Relaxed structures: Pbcn V2C(010) on R-3c Ga2O3(0001)

2 cells of V2C(010) on 2 of Ga2O3(0001), with [001] along [1-210]; the film is strained by −0.2% and −4.1% in the plane and +1.7% along its normal. The learned potential PET-MAD placed the film on the substrate, for up to three pairs of terminations. DFT then relaxed up to 6 Å on each side of the interface, with the rest of the substrate held and the rest of the film rigid, and the same atoms of each slab alone.

The interface (20 C, 32 Ga, 48 O and 40 V atoms), relaxed in r2SCAN+rVV10:
140
Lattice="4.9855 0 0 0 8.6351 0 0 0 44.8" pbc="T T F"
Ga 0 2.878 6.861
Ga 2.492 7.196 6.861
O 1.554 0.06 6.996
O 4.154 1.317 6.997
O 1.766 2.94 6.995
O 4.047 4.377 6.996
O 1.662 5.634 6.997
O 4.259 7.258 6.995
Ga 2.492 1.438 7.885
Ga 4.984 5.756 7.885
Ga 4.985 0 8.238
Ga 2.492 4.318 8.238
O 3.268 0.106 9.235
O 0.952 1.434 9.236
O 3.258 2.776 9.235
O 0.775 4.424 9.235
O 3.445 5.751 9.236
O 0.765 7.094 9.235
Ga 4.985 2.879 10.092
Ga 2.492 7.196 10.092
Ga 2.493 1.44 10.654
Ga 0 5.757 10.654
O 4.229 1.568 11.486
O 1.513 2.878 11.486
O 4.229 4.188 11.486
O 1.736 5.886 11.486
O 4.005 7.196 11.486
O 1.736 8.506 11.486
Ga 0 0 12.31
Ga 2.493 4.318 12.31
Ga 0 2.878 12.898
Ga 2.493 7.196 12.898
O 3.473 0 13.722
O 0.756 1.31 13.722
O 3.249 3.008 13.722
O 0.98 4.318 13.722
O 3.249 5.628 13.722
O 0.756 7.325 13.722
Ga 2.493 1.439 14.547
Ga 0 5.757 14.547
Ga 0 0 15.135
Ga 2.493 4.318 15.135
O 1.736 0.129 15.959
O 4.005 1.439 15.959
O 1.736 2.749 15.959
O 4.229 4.447 15.959
O 1.513 5.757 15.959
O 4.229 7.067 15.959
Ga 0 2.878 16.784
Ga 2.493 7.196 16.784
Ga 2.493 1.439 17.372
Ga 0 5.757 17.372
O 0.77 1.587 18.178
O 3.481 2.904 18.162
O 0.755 4.216 18.222
O 3.251 5.879 18.248
O 0.981 7.176 18.177
O 3.251 8.48 18.171
Ga 2.503 4.305 19.024
Ga 0.009 8.634 18.955
Ga 0.003 2.894 19.62
Ga 2.509 7.204 19.638
O 4.107 1.339 20.265
O 1.444 8.619 20.331
O 1.771 3.114 20.389
O 4.031 4.316 20.507
O 4.268 7.306 20.462
O 1.762 5.727 20.602
Ga 2.37 1.462 21.113
Ga 0.025 5.718 21.319
Ga 4.818 0.09 21.746
Ga 2.625 4.48 21.977
O 0.812 1.619 22.203
O 3.099 0.314 22.406
O 3.695 5.892 22.704
O 0.924 4.537 22.808
O 3.368 3.077 23.032
O 0.381 7.857 23.394
Ga 0.409 2.781 23.484
Ga 2.242 8.374 23.898
V 3.864 6.59 24.446
V 0.538 4.888 24.846
C 1.728 1.492 24.898
V 3.257 2.683 24.862
C 2.101 5.917 24.948
V 0.107 0.37 25.049
V 0.904 2.754 26.192
V 2.686 0.503 26.329
C 4.286 1.625 26.314
V 2.911 4.737 26.262
C 4.514 5.9 26.273
V 1.074 7.059 26.275
C 1.892 3.739 27.735
V 0.27 0.556 27.813
V 3.506 2.621 27.833
V 0.299 4.869 27.827
V 3.599 6.922 27.791
C 1.932 8.032 27.8
V 2.782 0.543 29.182
V 1.045 2.616 29.158
C 4.403 3.746 29.222
V 2.772 4.871 29.158
V 1.051 6.928 29.166
C 4.41 8.051 29.221
V 0.307 0.456 30.727
C 1.916 1.581 30.69
V 3.526 2.706 30.726
V 0.307 4.773 30.727
C 1.916 5.899 30.69
V 3.526 7.023 30.726
V 2.8 0.458 32.096
C 4.409 1.581 32.131
V 1.032 2.707 32.092
V 2.8 4.776 32.096
C 4.409 5.899 32.131
V 1.032 7.024 32.092
V 0.301 0.549 33.638
V 3.532 2.616 33.639
C 1.916 3.742 33.591
V 0.301 4.867 33.638
V 3.532 6.934 33.639
C 1.916 8.059 33.591
V 2.797 0.56 34.988
V 1.035 2.607 34.992
C 4.408 3.743 35.026
V 2.797 4.878 34.988
V 1.035 6.924 34.992
C 4.408 8.06 35.026
C 1.918 1.585 36.501
C 1.918 5.903 36.501
V 0.325 0.403 36.565
V 3.51 2.766 36.566
V 0.325 4.721 36.565
V 3.51 7.084 36.566
V 2.841 0.494 37.837
V 0.992 2.678 37.835
V 2.841 4.812 37.837
V 0.992 6.996 37.835
C 4.41 1.585 37.942
C 4.41 5.903 37.942

The strained slab of Pbcn V2C(010) alone (20 C and 40 V atoms), relaxed in r2SCAN+rVV10:
60
Lattice="4.9855 0 0 0 8.6351 0 0 0 26.88" pbc="T T F"
C 1.908 1.628 6.945
C 1.908 5.946 6.945
V 0.334 0.55 6.981
V 3.482 2.708 6.982
V 0.335 4.867 6.981
V 3.483 7.024 6.981
V 2.814 0.454 8.264
C 4.401 1.629 8.314
V 1.002 2.803 8.264
V 2.814 4.771 8.265
C 4.401 5.946 8.314
V 1.002 7.121 8.264
V 0.277 0.595 9.839
V 3.539 2.662 9.839
C 1.908 3.788 9.804
V 0.277 4.912 9.839
V 3.539 6.98 9.839
C 1.908 8.105 9.804
V 2.77 0.593 11.194
V 1.046 2.664 11.193
C 4.401 3.788 11.248
V 2.77 4.911 11.194
V 1.046 6.981 11.193
C 4.401 8.105 11.248
C 1.908 1.629 12.718
C 1.908 5.947 12.718
V 0.299 0.503 12.755
V 3.518 2.753 12.754
V 0.299 4.821 12.755
V 3.518 7.071 12.754
V 2.792 0.506 14.123
V 1.024 2.754 14.119
V 2.792 4.823 14.123
V 1.024 7.072 14.119
C 4.401 1.629 14.158
C 4.401 5.946 14.158
C 1.908 3.79 15.619
C 1.908 8.107 15.619
V 0.293 0.597 15.666
V 3.523 2.664 15.666
V 0.293 4.915 15.666
V 3.523 6.981 15.666
V 2.789 0.608 17.016
V 1.027 2.654 17.019
V 2.789 4.926 17.016
V 1.027 6.972 17.019
C 4.4 3.791 17.054
C 4.4 8.108 17.054
C 1.91 1.633 18.529
C 1.91 5.951 18.529
V 0.317 0.451 18.593
V 3.502 2.814 18.594
V 0.317 4.768 18.593
V 3.502 7.131 18.594
V 2.833 0.542 19.864
V 0.984 2.726 19.862
V 2.833 4.859 19.864
V 0.984 7.043 19.862
C 4.401 1.633 19.97
C 4.401 5.95 19.97

The interface (20 C, 32 Ga, 48 O and 40 V atoms), relaxed in r2SCAN+rVV10:
140
Lattice="4.9855 0 0 0 8.6351 0 0 0 44.8" pbc="T T F"
Ga 0 2.878 6.832
Ga 2.492 7.196 6.832
O 1.554 0.06 6.966
O 4.154 1.317 6.967
O 1.766 2.94 6.965
O 4.047 4.377 6.966
O 1.662 5.634 6.967
O 4.259 7.258 6.965
Ga 2.492 1.438 7.855
Ga 4.984 5.756 7.855
Ga 4.985 0 8.209
Ga 2.492 4.318 8.209
O 3.268 0.106 9.205
O 0.952 1.434 9.206
O 3.258 2.776 9.205
O 0.775 4.424 9.205
O 3.445 5.751 9.206
O 0.765 7.094 9.205
Ga 4.985 2.879 10.062
Ga 2.492 7.196 10.062
Ga 2.493 1.44 10.625
Ga 0 5.757 10.625
O 4.229 1.568 11.456
O 1.513 2.878 11.456
O 4.229 4.188 11.456
O 1.736 5.886 11.456
O 4.005 7.196 11.456
O 1.736 8.506 11.456
Ga 0 0 12.28
Ga 2.493 4.318 12.28
Ga 0 2.878 12.868
Ga 2.493 7.196 12.868
O 3.473 0 13.693
O 0.756 1.31 13.693
O 3.249 3.008 13.693
O 0.98 4.318 13.693
O 3.249 5.628 13.693
O 0.756 7.325 13.693
Ga 2.493 1.439 14.517
Ga 0 5.757 14.517
Ga 0 0 15.105
Ga 2.493 4.318 15.105
O 1.736 0.129 15.929
O 4.005 1.439 15.929
O 1.736 2.749 15.929
O 4.229 4.447 15.929
O 1.513 5.757 15.929
O 4.229 7.067 15.929
Ga 0 2.878 16.754
Ga 2.493 7.196 16.754
Ga 2.493 1.439 17.342
Ga 0 5.757 17.342
O 0.764 1.584 18.144
O 3.26 8.492 18.138
O 3.476 2.895 18.165
O 0.754 4.205 18.175
O 3.242 5.881 18.184
O 0.981 7.186 18.159
Ga 0.014 0.008 18.907
Ga 2.486 4.321 19.002
Ga 4.976 2.921 19.584
Ga 2.509 7.17 19.591
O 1.566 0.007 20.337
O 4.207 1.307 20.309
O 1.739 3.035 20.367
O 4.228 7.29 20.441
O 4.027 4.363 20.453
O 1.724 5.663 20.5
Ga 2.504 1.477 21.239
Ga 0.011 5.766 21.445
Ga 0.007 0.043 21.624
Ga 2.524 4.299 21.809
O 1.022 1.361 22.462
O 3.32 2.725 22.54
O 3.39 0.215 22.713
O 0.826 4.406 22.71
O 0.667 7.27 22.695
O 3.425 5.738 22.778
Ga 0.103 2.666 23.326
Ga 2.439 7.372 23.296
V 3.093 1.454 24.436
C 1.829 2.776 24.841
V 0.861 4.474 24.79
V 3.504 5.673 24.826
V 0.074 7.606 24.769
C 1.666 6.377 24.918
C 4.195 0.396 25.926
V 0.862 1.522 26.14
V 2.568 7.881 26.102
C 4.42 4.67 26.265
V 2.774 3.562 26.39
V 0.977 5.904 26.676
V 3.421 1.444 27.532
C 1.733 0.388 27.576
V 0.037 7.983 27.579
V 0.241 3.516 27.68
V 3.5 5.77 27.726
C 1.886 4.626 27.819
C 4.297 2.457 29.124
V 2.604 7.943 29.125
V 0.947 1.375 29.186
C 4.296 6.873 29.156
V 2.708 3.612 29.261
V 0.931 5.682 29.271
V 3.428 1.381 30.558
C 1.798 2.507 30.609
V 0.168 3.63 30.559
V 3.428 5.699 30.558
C 1.798 6.824 30.609
V 0.168 7.948 30.559
C 4.291 0.347 32.077
V 0.916 1.472 32.113
V 2.683 3.539 32.114
C 4.291 4.665 32.077
V 0.916 5.789 32.113
V 2.683 7.857 32.114
C 1.799 0.348 33.515
V 3.413 1.474 33.469
V 0.186 3.54 33.469
C 1.799 4.666 33.515
V 3.413 5.791 33.469
V 0.186 7.857 33.469
V 0.921 1.392 35.014
C 4.293 2.508 34.964
V 2.679 3.621 35.011
V 0.921 5.71 35.014
C 4.293 6.826 34.964
V 2.679 7.938 35.011
V 3.427 1.392 36.412
C 1.8 2.511 36.449
V 0.173 3.628 36.406
V 3.427 5.71 36.412
C 1.8 6.828 36.449
V 0.173 7.946 36.406
V 0.944 1.282 37.763
V 2.648 3.75 37.763
V 0.944 5.6 37.763
V 2.648 8.068 37.763
C 4.294 0.348 37.955
C 4.294 4.665 37.955

The strained slab of Pbcn V2C(010) alone (20 C and 40 V atoms), relaxed in r2SCAN+rVV10:
60
Lattice="4.9855 0 0 0 8.6351 0 0 0 26.88" pbc="T T F"
C 1.827 2.583 6.852
C 1.827 6.9 6.852
V 3.442 1.639 7.003
V 0.207 3.521 7.004
V 3.444 5.957 7.004
V 0.208 7.839 7.002
C 4.319 0.423 8.307
C 4.319 4.74 8.307
V 0.958 1.548 8.39
V 2.694 3.616 8.391
V 0.958 5.866 8.39
V 2.694 7.933 8.391
V 3.461 1.541 9.748
V 0.192 3.623 9.75
V 3.461 5.859 9.749
V 0.192 7.941 9.749
C 1.826 0.423 9.807
C 1.826 4.741 9.807
V 0.96 1.454 11.31
C 4.319 2.582 11.261
V 2.692 3.71 11.311
V 0.96 5.772 11.31
C 4.319 6.9 11.261
V 2.692 8.027 11.31
V 3.456 1.457 12.66
C 1.826 2.583 12.711
V 0.196 3.706 12.661
V 3.456 5.775 12.66
C 1.826 6.901 12.711
V 0.196 8.024 12.661
C 4.319 0.423 14.179
V 0.944 1.548 14.215
V 2.71 3.615 14.216
C 4.319 4.741 14.179
V 0.944 5.865 14.215
V 2.71 7.933 14.216
C 1.827 0.424 15.617
V 3.441 1.55 15.572
V 0.214 3.616 15.572
C 1.827 4.742 15.617
V 3.441 5.867 15.572
V 0.214 7.934 15.572
V 0.949 1.468 17.117
C 4.321 2.584 17.067
V 2.707 3.697 17.113
V 0.949 5.786 17.117
C 4.321 6.902 17.067
V 2.707 8.014 17.113
V 3.454 1.468 18.514
V 0.201 3.704 18.508
V 3.454 5.786 18.514
V 0.201 8.022 18.508
C 1.827 2.587 18.551
C 1.827 6.905 18.551
V 0.972 1.359 19.865
V 2.676 3.826 19.865
V 0.972 5.676 19.865
V 2.676 8.144 19.865
C 4.322 0.424 20.057
C 4.322 4.742 20.057
